Relaxed structures from a DFT study of the L12 Al3Sc(111) / 3.5 F atoms per nm² / L12 Al3Sc(111) junction

They can include metastable forms and reference structures, such as a clean host or a free molecule. Learned potentials proposed many of the starting structures, and made any amorphous part.

The stack (Al87F3Sc29), relaxed in r2SCAN under constraints:
119
Lattice="10.0101 0 0 -5.005 8.669 0 0 0 35" pbc="T T F"
Al 1.668 0 6.5
Sc 6.673 0 6.5
Al -0.834 1.445 6.5
Al 4.171 1.445 6.5
Sc 1.668 2.89 6.5
Al 6.673 2.89 6.5
Al -0.834 4.335 6.5
Al 4.171 4.335 6.5
Sc -3.337 5.779 6.5
Al 1.668 5.779 6.5
Al -0.834 7.224 6.5
Al 4.171 7.224 6.5
Sc 3.337 0 8.859
Al 8.342 0 8.859
Al 0.834 1.445 8.859
Al 5.839 1.445 8.859
Sc -1.668 2.89 8.859
Al 3.337 2.89 8.859
Al 0.834 4.335 8.859
Al 5.839 4.335 8.859
Al -1.668 5.779 8.859
Sc 3.337 5.779 8.859
Al -4.171 7.224 8.859
Al 0.834 7.224 8.859
Al 4.998 -0.001 11.234
Sc 10.003 0 11.235
Al 2.506 1.438 11.237
Al 7.505 1.448 11.222
Al 0 2.887 11.228
Sc 5.007 2.896 11.235
Al -2.497 4.332 11.23
Al 2.505 4.333 11.228
Sc 0.003 5.773 11.247
Al 5.003 5.783 11.223
Al -2.498 7.231 11.236
Al 2.5 7.217 11.229
Al 1.711 0.001 13.631
Sc 6.704 0.003 13.568
Al -0.807 1.438 13.619
Al 4.147 1.407 13.631
Sc 1.652 2.919 13.58
Al 6.652 2.873 13.616
Al 4.162 4.308 13.618
Al -0.839 4.367 13.642
Al 1.643 5.801 13.64
Sc 6.656 5.754 13.569
Al 4.196 7.235 13.617
Al -0.861 7.268 13.65
Al 5.861 4.348 15.94
Al 3.311 8.657 15.941
Al 0.917 1.426 15.959
Al 5.769 1.364 15.962
Al 3.31 2.81 15.959
Sc 8.329 2.863 15.975
Al 0.809 4.378 16.025
Al -1.639 5.842 15.985
Sc 3.363 5.776 15.975
Al -4.065 7.242 15.966
Al 0.762 7.228 15.982
Sc -1.649 8.628 17.293
Sc 9.966 -0.001 18.273
Al 7.481 1.44 18.327
Sc 5.026 2.927 18.274
Al 0.009 2.961 18.332
Al -2.414 4.393 18.336
Al 2.431 4.363 18.333
Al 5.023 5.8 18.327
Al 2.406 7.175 18.337
F -0.919 7.366 18.783
F 1.956 0.005 18.918
F 4.022 1.196 18.915
Al -0.776 1.437 20.65
Al -0.825 4.373 20.619
Al 1.63 5.789 20.619
Al -0.77 7.113 20.551
Al 6.668 2.837 20.659
Sc 1.651 2.917 20.747
Al 4.147 4.28 20.65
Al 4.218 7.202 20.657
Al 4.249 1.469 20.756
Sc 6.625 5.673 20.761
Al -3.4 8.613 20.758
Sc 1.782 8.657 20.763
Sc 8.361 2.852 23.017
Sc 3.359 5.743 23.017
Sc -1.642 8.622 22.951
Al 0.852 1.429 23.084
Al 5.88 1.4 23.092
Al 3.34 2.865 23.084
Al 0.839 4.325 23.072
Al 5.84 4.268 23.078
Al -1.655 5.73 23.064
Al 0.87 7.188 23.066
Al 5.856 7.165 23.091
Al 3.392 8.633 23.078
Al 2.523 1.408 25.43
Al 7.528 1.408 25.43
Al 0.02 2.853 25.43
Sc 5.025 2.853 25.43
Al -2.482 4.298 25.43
Al 2.523 4.298 25.43
Sc 0.02 5.743 25.43
Al 5.025 5.743 25.43
Al -2.482 7.188 25.43
Al 2.523 7.188 25.43
Sc -4.985 8.633 25.43
Al 0.02 8.633 25.43
Al -0.814 1.408 27.789
Al 4.191 1.408 27.789
Sc 1.689 2.853 27.789
Al 6.694 2.853 27.789
Al -0.814 4.298 27.789
Al 4.191 4.298 27.789
Sc -3.316 5.743 27.789
Al 1.689 5.743 27.789
Al -0.814 7.188 27.789
Al 4.191 7.188 27.789
Al -3.316 8.633 27.789
Sc 1.689 8.633 27.789

The stack (Al87F3Sc29), relaxed in r2SCAN under constraints:
119
Lattice="10.0101 0 0 -5.005 8.669 0 0 0 35" pbc="T T F"
Al 1.668 0 6.5
Sc 6.673 0 6.5
Al -0.834 1.445 6.5
Al 4.171 1.445 6.5
Sc 1.668 2.89 6.5
Al 6.673 2.89 6.5
Al -0.834 4.335 6.5
Al 4.171 4.335 6.5
Sc -3.337 5.779 6.5
Al 1.668 5.779 6.5
Al -0.834 7.224 6.5
Al 4.171 7.224 6.5
Sc 3.337 0 8.859
Al 8.342 0 8.859
Al 0.834 1.445 8.859
Al 5.839 1.445 8.859
Sc -1.668 2.89 8.859
Al 3.337 2.89 8.859
Al 0.834 4.335 8.859
Al 5.839 4.335 8.859
Al -1.668 5.779 8.859
Sc 3.337 5.779 8.859
Al -4.171 7.224 8.859
Al 0.834 7.224 8.859
Al 4.97 0.001 11.211
Al 7.487 1.436 11.198
Al 2.505 1.466 11.205
Al 0.017 2.901 11.205
Al -2.483 4.304 11.211
Al 2.518 4.362 11.217
Al 5.012 5.766 11.225
Al -2.499 7.201 11.199
Al 2.487 7.225 11.224
Sc 5.006 2.889 11.272
Sc -0.002 5.78 11.272
Sc 4.999 8.659 11.338
Sc 6.58 0.025 13.526
Al 9.118 1.506 13.534
Sc 1.706 2.954 13.543
Sc -3.268 5.71 13.528
Al -3.253 8.65 13.532
Al 4.133 1.474 13.64
Al 6.699 2.873 13.631
Al -0.79 4.317 13.639
Al -0.861 7.238 13.632
Al 4.182 4.41 13.671
Al 1.727 5.825 13.67
Al 4.127 7.149 13.738
F 1.401 0.041 15.371
F -0.666 1.233 15.375
F 4.275 7.402 15.506
Sc 3.401 0.036 16.017
Al 5.886 1.477 15.963
Sc -1.669 2.964 16.016
Al 3.348 2.998 15.957
Al 0.926 4.4 15.957
Al 5.771 4.43 15.953
Al -1.665 5.837 15.962
Al 0.951 7.212 15.952
Sc 5.006 8.664 16.997
Al 5.051 0.024 18.348
Al 7.598 1.401 18.327
Al 2.439 1.462 18.33
Al 0.047 2.847 18.33
Sc 5.038 2.899 18.315
Al -2.504 4.384 18.349
Al 2.548 4.415 18.264
Sc -0.006 5.813 18.314
Al 4.996 5.878 18.304
Al -2.588 7.278 18.323
Al 2.594 7.265 18.307
Al 4.196 4.403 20.647
Al 1.713 5.837 20.649
Al 4.218 7.305 20.639
Al 1.646 0.037 20.659
Sc 6.663 0.039 20.721
Al -0.79 1.444 20.658
Al 4.163 1.474 20.671
Al 6.715 2.909 20.674
Sc 1.704 2.955 20.709
Al -0.805 4.344 20.671
Sc -3.299 5.79 20.721
Al -0.839 7.272 20.672
Sc 3.354 5.809 23.043
Sc 3.364 0.037 23.054
Al 8.369 0.036 23.056
Al 0.85 1.474 23.052
Al 5.862 1.484 23.067
Sc -1.65 2.933 23.055
Al 3.357 2.923 23.061
Al 0.852 4.37 23.061
Al 5.853 4.368 23.06
Al -1.646 5.819 23.066
Al -4.155 7.268 23.053
Al 0.856 7.254 23.06
Sc 0.02 0.036 25.43
Al 5.025 0.036 25.43
Al 2.523 1.481 25.43
Al 7.528 1.481 25.43
Al 0.02 2.926 25.43
Sc 5.025 2.926 25.43
Al -2.482 4.371 25.43
Al 2.523 4.371 25.43
Sc 0.02 5.816 25.43
Al 5.025 5.816 25.43
Al -2.482 7.26 25.43
Al 2.523 7.26 25.43
Al 1.688 0.036 27.789
Sc 6.693 0.036 27.789
Al -0.814 1.481 27.789
Al 4.191 1.481 27.789
Sc 1.688 2.926 27.789
Al 6.693 2.926 27.789
Al -0.814 4.371 27.789
Al 4.191 4.371 27.789
Sc -3.317 5.816 27.789
Al 1.688 5.816 27.789
Al -0.814 7.26 27.789
Al 4.191 7.26 27.789

The stack (Al90F3Sc30), relaxed in r2SCAN under constraints:
123
Lattice="10.0101 0 0 -5.005 8.669 0 0 0 35" pbc="T T F"
Al 1.668 0 6.5
Sc 6.673 0 6.5
Al -0.834 1.445 6.5
Al 4.171 1.445 6.5
Sc 1.668 2.89 6.5
Al 6.673 2.89 6.5
Al -0.834 4.335 6.5
Al 4.171 4.335 6.5
Sc -3.337 5.779 6.5
Al 1.668 5.779 6.5
Al -0.834 7.224 6.5
Al 4.171 7.224 6.5
Sc 3.337 0 8.859
Al 8.342 0 8.859
Al 0.834 1.445 8.859
Al 5.839 1.445 8.859
Sc -1.668 2.89 8.859
Al 3.337 2.89 8.859
Al 0.834 4.335 8.859
Al 5.839 4.335 8.859
Al -1.668 5.779 8.859
Sc 3.337 5.779 8.859
Al -4.171 7.224 8.859
Al 0.834 7.224 8.859
Sc 0.001 -0.001 11.238
Al 2.51 1.436 11.228
Al 7.5 1.441 11.224
Al -0.005 2.889 11.219
Sc 5.005 2.887 11.244
Al 2.507 4.339 11.221
Al 7.508 4.329 11.238
Al 5.013 5.787 11.227
Al -2.499 7.217 11.226
Al 2.512 7.215 11.237
Al 0.002 8.661 11.228
Sc 0.005 5.775 11.253
Al 9.126 1.469 13.545
Al 4.168 4.4 13.541
Al 4.178 1.442 13.609
Sc 1.656 2.89 13.578
Al 6.657 2.887 13.61
Al -0.834 4.337 13.613
Sc -3.329 5.786 13.638
Al 1.673 5.772 13.624
Al -0.826 7.207 13.595
Al 4.182 7.25 13.623
Al -3.315 8.661 13.581
Sc 1.667 8.653 13.62
Al 3.422 3.031 15.737
Al 0.672 1.371 15.761
Al 8.338 0.014 16.02
Al 5.891 1.422 15.992
Sc 8.293 2.914 15.973
Al 0.857 4.279 16.044
Al 5.826 4.314 16.014
Al -1.641 5.752 15.993
Sc 3.359 5.812 16.009
Al -4.156 7.233 16.02
Al 0.837 7.173 15.997
Sc -1.617 8.573 15.952
F 3.143 1.791 17.077
F 0.982 1.616 17.791
Al 7.531 1.444 18.425
Sc 5.072 2.874 18.444
Al 7.456 4.342 18.404
Al 2.494 4.641 18.423
Sc -0.017 5.774 18.422
Al -2.507 7.133 18.38
Al 2.49 7.275 18.423
Al 0.104 8.625 18.449
Al -0.239 2.981 18.479
Al 4.992 5.72 18.461
Sc 4.966 8.526 18.496
Al 2.693 1.018 18.769
F 2.506 2.885 18.934
Al -0.786 1.442 20.83
Al 6.74 2.871 20.823
Sc -3.291 5.77 20.836
Al 1.697 5.761 20.848
Al -0.79 7.216 20.844
Al 4.29 1.432 20.921
Al -0.781 4.347 20.86
Al 4.252 4.329 20.89
Al 4.198 7.172 20.872
Al -3.361 8.641 20.928
Sc 1.743 8.64 20.861
Sc 1.698 2.877 20.992
Sc -1.612 2.87 23.208
Al 5.891 4.304 23.237
Al -1.623 5.763 23.24
Sc 3.38 5.755 23.231
Al 0.877 7.197 23.245
Sc -1.617 8.644 23.235
Al 0.871 1.41 23.277
Al 5.904 1.421 23.253
Al 3.39 2.866 23.276
Al 0.871 4.33 23.266
Al -4.128 7.186 23.264
Al 3.389 8.64 23.25
Al 2.551 1.421 25.621
Al 7.556 1.421 25.621
Al 0.049 2.866 25.621
Sc 5.054 2.866 25.621
Al -2.454 4.311 25.621
Al 2.551 4.311 25.621
Sc 0.049 5.756 25.621
Al 5.054 5.756 25.621
Al -2.454 7.2 25.621
Al 2.551 7.2 25.621
Sc -4.956 8.645 25.621
Al 0.049 8.645 25.621
Al -0.786 1.421 27.98
Al 4.22 1.421 27.98
Sc 1.717 2.866 27.98
Al 6.722 2.866 27.98
Al -0.786 4.311 27.98
Al 4.22 4.311 27.98
Sc -3.288 5.756 27.98
Al 1.717 5.756 27.98
Al -0.786 7.2 27.98
Al 4.22 7.2 27.98
Al -3.288 8.645 27.98
Sc 1.717 8.645 27.98

The stack (Al90F3Sc30), relaxed in r2SCAN under constraints:
123
Lattice="10.0101 0 0 -5.005 8.669 0 0 0 35" pbc="T T F"
Al 1.668 0 6.5
Sc 6.673 0 6.5
Al -0.834 1.445 6.5
Al 4.171 1.445 6.5
Sc 1.668 2.89 6.5
Al 6.673 2.89 6.5
Al -0.834 4.335 6.5
Al 4.171 4.335 6.5
Sc -3.337 5.779 6.5
Al 1.668 5.779 6.5
Al -0.834 7.224 6.5
Al 4.171 7.224 6.5
Sc 3.337 0 8.859
Al 8.342 0 8.859
Al 0.834 1.445 8.859
Al 5.839 1.445 8.859
Sc -1.668 2.89 8.859
Al 3.337 2.89 8.859
Al 0.834 4.335 8.859
Al 5.839 4.335 8.859
Al -1.668 5.779 8.859
Sc 3.337 5.779 8.859
Al -4.171 7.224 8.859
Al 0.834 7.224 8.859
Al 4.998 0.001 11.224
Al 2.503 1.446 11.223
Al 7.515 1.457 11.225
Al 0.003 2.885 11.232
Sc 5.011 2.893 11.248
Al -2.496 4.336 11.225
Al 2.507 4.331 11.231
Al 4.994 5.779 11.225
Al -2.498 7.232 11.225
Al 2.499 7.219 11.224
Sc 4.999 8.666 11.248
Sc 0.003 5.776 11.256
Al 1.66 0.012 13.584
Sc 6.669 0.035 13.572
Al -0.83 1.437 13.617
Al 4.167 1.457 13.586
Sc 1.687 2.86 13.622
Al 6.689 2.917 13.605
Al -0.819 4.283 13.599
Al 4.178 4.326 13.619
Al 1.707 5.741 13.598
Sc 6.649 5.806 13.575
Al -0.834 7.227 13.603
Al 4.141 7.226 13.605
Al -1.834 5.567 15.782
Al 1.106 7.262 15.78
Sc 3.295 0.065 15.935
Al 5.838 1.595 15.902
Al 5.714 7.299 15.906
Al 8.338 0.018 16.02
Al 0.828 1.411 16.015
Sc 8.332 2.823 16.037
Al 3.371 2.876 16.016
Al 0.945 4.146 16.031
Al 5.829 4.348 16.021
Sc 3.401 5.754 16.04
F -0.017 5.818 16.404
F 0.059 7.983 17.131
F -1.92 6.818 17.151
Sc 9.974 0.039 18.442
Al 7.452 1.421 18.448
Al -0.006 2.906 18.442
Sc 4.991 2.942 18.445
Al 2.493 4.348 18.442
Al 5.054 5.815 18.449
Al 2.5 1.452 18.454
Al 7.519 4.237 18.508
Al 2.577 7.168 18.505
Sc 0.015 5.753 18.654
Al 4.916 0.169 18.775
Al -2.604 7.394 18.776
Sc 1.649 2.925 20.838
Al 1.602 0.054 20.946
Al 4.161 1.529 20.945
Al 9.157 1.461 20.858
Al 6.665 2.888 20.863
Al -0.848 4.327 20.908
Al 4.17 4.36 20.858
Al 1.684 5.789 20.908
Sc 6.672 5.773 20.884
Al -0.845 7.247 20.91
Al 4.18 7.234 20.863
Sc 1.677 8.667 20.883
Al 8.348 0.016 23.25
Sc 8.332 2.9 23.238
Al 5.825 4.337 23.248
Sc 3.338 5.795 23.238
Sc 3.33 0.017 23.253
Al 0.822 1.466 23.257
Al 5.831 1.465 23.257
Al 3.328 2.913 23.257
Al 0.83 4.346 23.259
Al -1.682 5.79 23.267
Al -4.18 7.244 23.256
Al 0.836 7.243 23.267
Sc -0.006 0.016 25.627
Al 4.999 0.016 25.627
Al 2.497 1.461 25.627
Al 7.502 1.461 25.627
Al -0.006 2.906 25.627
Sc 4.999 2.906 25.627
Al -2.508 4.351 25.627
Al 2.497 4.351 25.627
Sc -0.006 5.796 25.627
Al 4.999 5.796 25.627
Al -2.508 7.241 25.627
Al 2.497 7.241 25.627
Al 1.663 0.016 27.987
Sc 6.668 0.016 27.987
Al -0.84 1.461 27.987
Al 4.165 1.461 27.987
Sc 1.663 2.906 27.987
Al 6.668 2.906 27.987
Al -0.84 4.351 27.987
Al 4.165 4.351 27.987
Sc -3.342 5.796 27.987
Al 1.663 5.796 27.987
Al -0.84 7.241 27.987
Al 4.165 7.241 27.987

The stack (Al90F3Sc30), relaxed in r2SCAN under constraints:
123
Lattice="10.0101 0 0 -5.005 8.669 0 0 0 35" pbc="T T F"
Al 1.668 0 6.5
Sc 6.673 0 6.5
Al -0.834 1.445 6.5
Al 4.171 1.445 6.5
Sc 1.668 2.89 6.5
Al 6.673 2.89 6.5
Al -0.834 4.335 6.5
Al 4.171 4.335 6.5
Sc -3.337 5.779 6.5
Al 1.668 5.779 6.5
Al -0.834 7.224 6.5
Al 4.171 7.224 6.5
Sc 3.337 0 8.859
Al 8.342 0 8.859
Al 0.834 1.445 8.859
Al 5.839 1.445 8.859
Sc -1.668 2.89 8.859
Al 3.337 2.89 8.859
Al 0.834 4.335 8.859
Al 5.839 4.335 8.859
Al -1.668 5.779 8.859
Sc 3.337 5.779 8.859
Al -4.171 7.224 8.859
Al 0.834 7.224 8.859
Al 4.999 0.008 11.214
Al 2.5 1.442 11.236
Al 7.518 1.461 11.226
Al 0.01 2.889 11.228
Al -2.499 4.334 11.226
Al 2.509 4.324 11.223
Sc 0.002 5.787 11.247
Al 4.998 5.775 11.226
Al -2.514 7.226 11.226
Al 2.509 7.221 11.219
Sc 10.004 0.001 11.256
Sc 5.008 2.888 11.251
Al -0.829 4.277 13.549
Al 1.647 0.009 13.628
Sc 6.664 0.03 13.551
Al 4.163 1.447 13.614
Al -0.828 1.471 13.606
Sc 1.689 2.887 13.643
Al 6.686 2.902 13.622
Al 4.193 4.307 13.614
Al 1.739 5.758 13.557
Sc 6.64 5.784 13.601
Al -0.89 7.246 13.58
Al 4.15 7.238 13.63
Al 0.812 7.09 15.64
Al -1.593 5.622 15.729
Al 8.411 0.103 15.907
Al 5.859 1.524 15.945
Sc 3.311 0.033 15.991
Al 0.86 1.469 16.047
Al 3.371 2.858 16.018
Al 5.907 4.344 16.039
Al 0.832 4.361 16.038
Sc 3.418 5.656 15.99
Al 5.727 7.302 15.966
Sc -1.646 2.875 16.057
F 2.345 7.361 16.855
F -1.824 6.622 17.283
F 0.151 7.658 17.331
Sc 5.009 2.927 18.442
Sc 0.022 0.058 18.493
Al 2.529 1.442 18.474
Al 7.491 1.404 18.475
Al 0.01 2.896 18.478
Al 2.501 4.356 18.464
Al 5.065 5.814 18.453
Al 7.522 4.187 18.578
Sc -0.021 5.726 18.563
Al 4.957 0.175 18.761
Al 2.663 7.114 18.785
Al -2.6 7.393 18.783
Sc 6.697 0.01 20.941
Al -0.838 1.481 20.882
Sc 1.666 2.921 20.865
Al 6.664 2.888 20.892
Al -0.83 4.338 20.917
Al 4.17 4.376 20.864
Sc -3.327 5.774 20.913
Al 1.648 5.782 20.941
Al -0.837 7.257 20.895
Al 1.631 0.055 20.972
Al 4.179 1.531 20.956
Al 4.229 7.263 20.961
Sc 3.348 0.02 23.273
Al 8.359 0.021 23.294
Al 0.838 1.468 23.286
Al 5.844 1.467 23.294
Sc -1.665 2.906 23.264
Al 3.342 2.917 23.279
Al 0.841 4.345 23.291
Al 5.836 4.341 23.277
Al -1.659 5.794 23.287
Sc 3.346 5.797 23.274
Al -4.157 7.241 23.298
Al 0.84 7.238 23.294
Sc 0.007 0.021 25.657
Al 5.012 0.021 25.657
Al 2.509 1.466 25.657
Al 7.514 1.466 25.657
Al 0.007 2.911 25.657
Sc 5.012 2.911 25.657
Al -2.496 4.356 25.657
Al 2.509 4.356 25.657
Sc 0.007 5.801 25.657
Al 5.012 5.801 25.657
Al -2.496 7.246 25.657
Al 2.509 7.246 25.657
Al 1.675 0.021 28.017
Sc 6.68 0.021 28.017
Al -0.827 1.466 28.017
Al 4.178 1.466 28.017
Sc 1.675 2.911 28.017
Al 6.68 2.911 28.017
Al -0.827 4.356 28.017
Al 4.178 4.356 28.017
Sc -3.33 5.801 28.017
Al 1.675 5.801 28.017
Al -0.827 7.246 28.017
Al 4.178 7.246 28.017

The stack (Al90F3Sc30), relaxed in r2SCAN under constraints:
123
Lattice="10.0101 0 0 -5.005 8.669 0 0 0 35" pbc="T T F"
Al 1.668 0 6.5
Sc 6.673 0 6.5
Al -0.834 1.445 6.5
Al 4.171 1.445 6.5
Sc 1.668 2.89 6.5
Al 6.673 2.89 6.5
Al -0.834 4.335 6.5
Al 4.171 4.335 6.5
Sc -3.337 5.779 6.5
Al 1.668 5.779 6.5
Al -0.834 7.224 6.5
Al 4.171 7.224 6.5
Sc 3.337 0 8.859
Al 8.342 0 8.859
Al 0.834 1.445 8.859
Al 5.839 1.445 8.859
Sc -1.668 2.89 8.859
Al 3.337 2.89 8.859
Al 0.834 4.335 8.859
Al 5.839 4.335 8.859
Al -1.668 5.779 8.859
Sc 3.337 5.779 8.859
Al -4.171 7.224 8.859
Al 0.834 7.224 8.859
Al 5.05 5.795 11.136
Sc 0.018 0.034 11.181
Al 2.514 1.511 11.203
Al -2.477 4.312 11.235
Al 2.44 7.244 11.16
Al 7.517 1.448 11.269
Al 0.017 2.898 11.265
Sc 5.029 2.893 11.299
Al 2.542 4.382 11.314
Sc -0.011 5.765 11.278
Al -2.486 7.231 11.256
Al -0.018 8.668 11.251
Al 3.931 7.426 13.285
Al 1.714 0.121 13.414
Sc -3.231 5.668 13.606
Sc 6.603 0.029 13.675
Al -0.815 1.42 13.701
Al 4.134 1.352 13.682
Sc 1.683 2.9 13.721
Al 6.705 2.864 13.697
Al 4.204 4.061 13.732
Al -0.809 4.272 13.682
Al 1.597 5.794 13.705
Al -0.802 7.188 13.676
F 4.593 5.908 14.058
F -3.657 7.532 14.706
F 4.362 7.444 15.751
Al 5.816 1.448 16.112
Al 3.36 2.838 16.141
Sc -1.631 2.853 16.129
Al 0.841 4.288 16.137
Al -1.566 5.717 16.108
Al 0.864 7.212 16.122
Al 8.169 0.099 16.175
Al 0.867 1.494 16.194
Al 5.898 4.254 16.175
Sc 3.289 5.637 16.219
Sc -1.624 8.651 16.172
Al -3.965 6.948 16.493
Sc 5.042 2.838 18.546
Al 0.035 2.867 18.543
Al -2.462 4.307 18.527
Sc 0.064 5.743 18.529
Al 2.546 7.207 18.539
Al 0.064 8.633 18.528
Al 2.556 1.414 18.559
Al 7.561 1.426 18.557
Al 2.532 4.271 18.564
Al 4.989 5.727 18.613
Al -2.389 7.229 18.621
Sc -4.933 8.666 18.604
Al -0.787 1.411 20.926
Al 4.221 1.402 20.919
Sc 1.713 2.851 20.919
Al 6.717 2.856 20.917
Al -0.786 4.299 20.912
Al 4.219 4.283 20.94
Sc -3.284 5.743 20.922
Al 1.716 5.742 20.922
Al -0.768 7.179 20.932
Al 4.221 7.193 20.937
Al -3.287 8.635 20.942
Sc 1.718 8.637 20.913
Al 0.884 1.409 23.299
Al 5.886 1.413 23.289
Sc -1.62 2.853 23.273
Al 3.388 2.852 23.294
Al 0.881 4.302 23.289
Al 5.888 4.296 23.294
Al -1.616 5.743 23.292
Sc 3.385 5.742 23.28
Al -4.121 7.189 23.296
Al 0.885 7.187 23.293
Sc -1.617 8.631 23.281
Al 3.386 8.634 23.293
Al 2.552 1.407 25.662
Al 7.557 1.407 25.662
Al 0.049 2.852 25.662
Sc 5.054 2.852 25.662
Al -2.453 4.297 25.662
Al 2.552 4.297 25.662
Sc 0.049 5.742 25.662
Al 5.054 5.742 25.662
Al -2.453 7.186 25.662
Al 2.552 7.186 25.662
Sc -4.956 8.631 25.662
Al 0.049 8.631 25.662
Al -0.785 1.407 28.021
Al 4.22 1.407 28.021
Sc 1.718 2.852 28.021
Al 6.723 2.852 28.021
Al -0.785 4.297 28.021
Al 4.22 4.297 28.021
Sc -3.287 5.742 28.021
Al 1.718 5.742 28.021
Al -0.785 7.186 28.021
Al 4.22 7.186 28.021
Al -3.287 8.631 28.021
Sc 1.718 8.631 28.021

The stack (Al87F3Sc29), relaxed in r2SCAN under constraints:
119
Lattice="10.0101 0 0 -5.005 8.669 0 0 0 35" pbc="T T F"
Al 1.668 0 6.5
Sc 6.673 0 6.5
Al -0.834 1.445 6.5
Al 4.171 1.445 6.5
Sc 1.668 2.89 6.5
Al 6.673 2.89 6.5
Al -0.834 4.335 6.5
Al 4.171 4.335 6.5
Sc -3.337 5.779 6.5
Al 1.668 5.779 6.5
Al -0.834 7.224 6.5
Al 4.171 7.224 6.5
Sc 3.337 0 8.859
Al 8.342 0 8.859
Al 0.834 1.445 8.859
Al 5.839 1.445 8.859
Sc -1.668 2.89 8.859
Al 3.337 2.89 8.859
Al 0.834 4.335 8.859
Al 5.839 4.335 8.859
Al -1.668 5.779 8.859
Sc 3.337 5.779 8.859
Al -4.171 7.224 8.859
Al 0.834 7.224 8.859
Sc 0.002 0.005 11.237
Al 5.002 0.002 11.23
Al 7.511 1.445 11.227
Al 2.505 1.451 11.23
Al 0.004 2.893 11.23
Al 2.505 4.347 11.25
Al 7.506 4.327 11.216
Sc -0.008 5.783 11.226
Al 4.992 5.784 11.231
Al -2.5 7.236 11.215
Al 2.503 7.22 11.235
Sc 5.001 2.895 11.262
Sc -3.298 5.788 13.534
Sc 6.658 0.029 13.584
Al 4.163 1.436 13.613
Al 9.179 1.413 13.618
Sc 1.671 2.87 13.606
Al 6.668 2.907 13.616
Al -0.814 4.332 13.59
Al 1.712 5.786 13.625
Al -0.802 7.204 13.611
Al 4.147 7.178 13.62
Al -3.357 8.659 13.616
Al 4.154 4.373 13.733
Al 0.793 4.366 15.878
Al 5.863 4.353 15.92
Al -1.701 5.747 15.915
Al 5.774 7.153 15.907
Al 0.872 1.469 15.988
Al 5.796 1.497 16.023
Al 3.403 2.861 16.007
Sc 8.351 2.859 15.962
Al 0.871 7.229 15.956
Sc -1.692 8.623 15.974
Al 3.294 8.614 15.951
Sc 3.262 5.858 17.039
F 3.439 3.839 17.549
Al 4.993 0.009 18.33
Al 7.427 1.372 18.316
Al -0.022 2.819 18.331
Al 7.357 4.214 18.317
Sc -0.048 5.707 18.253
Al -2.543 7.124 18.314
Sc 4.978 8.585 18.263
Al 2.527 1.311 18.4
F 2 5.634 18.793
F 4.139 6.68 18.778
Al 9.126 1.273 20.636
Al 4.155 1.382 20.615
Al 6.601 2.791 20.589
Al -0.804 4.227 20.643
Al -0.797 7.103 20.638
Al 1.651 5.626 20.666
Sc 6.734 5.646 20.743
Al 4.176 7.093 20.677
Al -3.393 8.493 20.659
Sc 1.631 8.586 20.744
Sc 1.604 2.686 20.755
Al 4.211 4.089 20.756
Sc 8.334 2.75 23.006
Sc 3.318 5.652 22.992
Sc -1.683 8.524 23.015
Al 0.807 1.28 23.076
Al 5.809 1.335 23.069
Al 3.319 2.742 23.081
Al 0.818 4.189 23.07
Al 5.833 4.192 23.073
Al -1.654 5.638 23.07
Al 0.816 7.101 23.074
Al 5.833 7.08 23.072
Al 3.313 8.544 23.079
Al 2.492 1.302 25.43
Al 7.497 1.302 25.43
Al -0.011 2.747 25.43
Sc 4.995 2.747 25.43
Al 2.492 4.191 25.43
Al 7.497 4.191 25.43
Sc -0.011 5.636 25.43
Al 4.995 5.636 25.43
Al -2.513 7.081 25.43
Al 2.492 7.081 25.43
Al -0.011 8.526 25.43
Sc 4.995 8.526 25.43
Al 4.16 1.302 27.789
Al 9.165 1.302 27.789
Sc 1.658 2.747 27.789
Al 6.663 2.747 27.789
Al -0.845 4.191 27.789
Al 4.16 4.191 27.789
Al 1.658 5.636 27.789
Sc 6.663 5.636 27.789
Al -0.845 7.081 27.789
Al 4.16 7.081 27.789
Al -3.347 8.526 27.789
Sc 1.658 8.526 27.789
